Relaxed structures from a DFT study of a free-standing (011) film of 8 cation layers cut from polar orthorhombic (Pmn21) HfO2; indexed on a 3.4 × 5.1 × 3.8 Å cell, bare, faces named by its polarization as cut

They can include metastable forms, forms that only their symmetry keeps from distorting, and reference structures, such as a clean host or a free molecule. Many lattices were held, and may come from another functional. Learned potentials proposed many of the starting structures, and made any amorphous part.

A film (32 Hf and 64 O atoms), relaxed in r2SCAN+rVV10:
96
Lattice="6.8114 0 0 3.4057 6.3776 0 0 0 38.5" pbc="T T F"
O 9.083 5.054 7.013
O 5.303 4.232 7.441
O 3.869 0.968 7.538
O 7.488 3.095 7.923
Hf 7.311 5.179 7.898
O 6.922 0.773 8.205
Hf 5.499 2.318 8.179
Hf 2.041 1.644 8.448
Hf 3.645 5.122 8.421
O 3.503 3.038 8.966
O 5.666 6.076 9.156
O 8.501 5.272 9.5
O 5.716 2.631 10.134
O 1.732 1.925 10.5
O 3.892 4.966 10.718
Hf 3.73 2.851 11.07
O 3.948 0.834 11.188
Hf 5.413 6.292 11.289
Hf 8.707 5.692 11.472
O 6.766 4.8 11.619
Hf 7.008 2.804 11.74
O 6.806 0.681 12.063
O 2.169 3.698 12.258
O 5.054 2.948 12.624
O 2.182 0.364 13.295
O 8.452 5.952 13.67
O 7.231 2.622 13.873
Hf 7.036 0.484 14.201
O 3.858 4.857 14.308
Hf 8.734 3.987 14.467
Hf 5.208 3.346 14.618
O 3.268 2.471 14.761
Hf 3.495 0.464 14.859
O 6.707 4.712 15.208
O 5.485 1.376 15.397
O 1.531 0.584 15.776
O 8.9 4.418 16.444
O 4.944 3.628 16.815
O 3.724 0.291 17.009
Hf 6.93 4.538 17.35
O 7.165 2.531 17.442
Hf 5.225 1.656 17.6
Hf 1.699 1.018 17.754
O 6.57 0.143 17.914
Hf 3.402 4.516 18.014
O 3.198 2.384 18.347
O 5.385 5.425 18.545
O 8.241 4.632 18.921
O 5.393 2.094 19.58
O 1.438 1.3 19.957
O 3.624 4.341 20.155
Hf 3.421 2.209 20.487
O 3.658 0.204 20.587
Hf 5.124 5.707 20.748
Hf 8.41 5.069 20.901
O 6.469 4.194 21.061
Hf 6.705 2.187 21.151
O 6.505 0.056 21.492
O 1.879 3.098 21.687
O 4.734 2.306 22.058
O 5.292 6.143 22.726
O 8.149 5.35 23.104
O 6.928 2.014 23.293
Hf 10.139 6.262 23.642
O 3.555 4.255 23.738
Hf 8.427 3.38 23.883
Hf 4.901 2.74 24.034
O 2.965 1.869 24.195
Hf 6.598 6.242 24.3
O 6.403 4.104 24.627
O 5.182 0.775 24.831
O 4.64 6.361 25.206
O 8.581 3.782 25.876
O 4.654 3.03 26.243
O 6.828 6.047 26.438
Hf 6.626 3.924 26.761
O 6.869 1.928 26.879
Hf 4.927 1.037 27.028
Hf 1.41 0.437 27.212
O 9.685 5.894 27.316
Hf 3.093 3.877 27.43
O 2.931 1.762 27.783
O 5.091 4.803 28.001
O 7.918 4.094 28.368
O 5.134 1.463 29
O 1.157 0.654 29.345
O 3.32 3.692 29.535
Hf 3.178 1.608 30.079
Hf 4.782 5.085 30.052
Hf 8.136 4.412 30.322
O 6.714 5.957 30.289
Hf 6.323 1.552 30.603
O 6.147 3.637 30.584
O 9.765 5.762 30.963
O 1.52 2.498 31.059
O 4.551 1.674 31.487
